Relaxed structures from a DFT study of a 5-layer stack of WS2 in AbA CaC BcB CbC BaB stacking; sites lettered from the bottom, anions in capitals

They can include metastable forms, forms that only their symmetry keeps from distorting, and reference structures, such as a clean host or a free molecule. Many lattices were held, and may come from another functional.

A free-standing sheet (10 S and 5 W atoms), relaxed in r2SCAN+rVV10:
15
Lattice="2.7482 -1.5867 0 2.7482 1.5867 0 0 0 43" pbc="T T F"
S 0 0 7.426
W 1.832 0 8.991
S 0 0 10.556
S 3.664 0 13.683
W 0 0 15.248
S 3.664 0 16.813
S 1.832 0 19.931
W 3.664 0 21.496
S 1.832 0 23.061
S 3.664 0 26.188
W 1.832 0 27.753
S 3.664 0 29.318
S 1.832 0 32.447
W 0 0 34.011
S 1.832 0 35.576

A free-standing sheet (10 S and 5 W atoms), relaxed in rev-vdW-DF2:
15
Lattice="2.7455 -1.5851 0 2.7455 1.5851 0 0 0 43" pbc="T T F"
S 0 0 7.5
W 1.83 0 9.079
S 0 0 10.658
S 3.661 0 13.709
W 0 0 15.289
S 3.661 0 16.867
S 1.83 0 19.918
W 3.661 0 21.497
S 1.83 0 23.077
S 3.661 0 26.133
W 1.83 0 27.713
S 3.661 0 29.292
S 1.83 0 32.344
W 0 0 33.923
S 1.83 0 35.501

A free-standing sheet (10 S and 5 W atoms), relaxed in optB86b-vdW:
15
Lattice="2.7439 -1.5842 0 2.7439 1.5842 0 0 0 43" pbc="T T F"
S 0 0 7.465
W 1.829 0 9.044
S 0 0 10.624
S 3.659 0 13.691
W 0 0 15.271
S 3.659 0 16.85
S 1.829 0 19.916
W 3.659 0 21.496
S 1.829 0 23.076
S 3.659 0 26.151
W 1.829 0 27.731
S 3.659 0 29.311
S 1.829 0 32.378
W 0 0 33.958
S 1.829 0 35.537

A free-standing sheet (10 S and 5 W atoms), relaxed in LDA:
15
Lattice="2.7114 -1.5654 0 2.7114 1.5654 0 0 0 43" pbc="T T F"
S 0 0 7.786
W 1.808 0 9.351
S 0 0 10.917
S 3.615 0 13.855
W 0 0 15.421
S 3.615 0 16.987
S 1.808 0 19.931
W 3.615 0 21.497
S 1.808 0 23.064
S 3.615 0 26.013
W 1.808 0 27.58
S 3.615 0 29.146
S 1.808 0 32.085
W 0 0 33.651
S 1.808 0 35.216
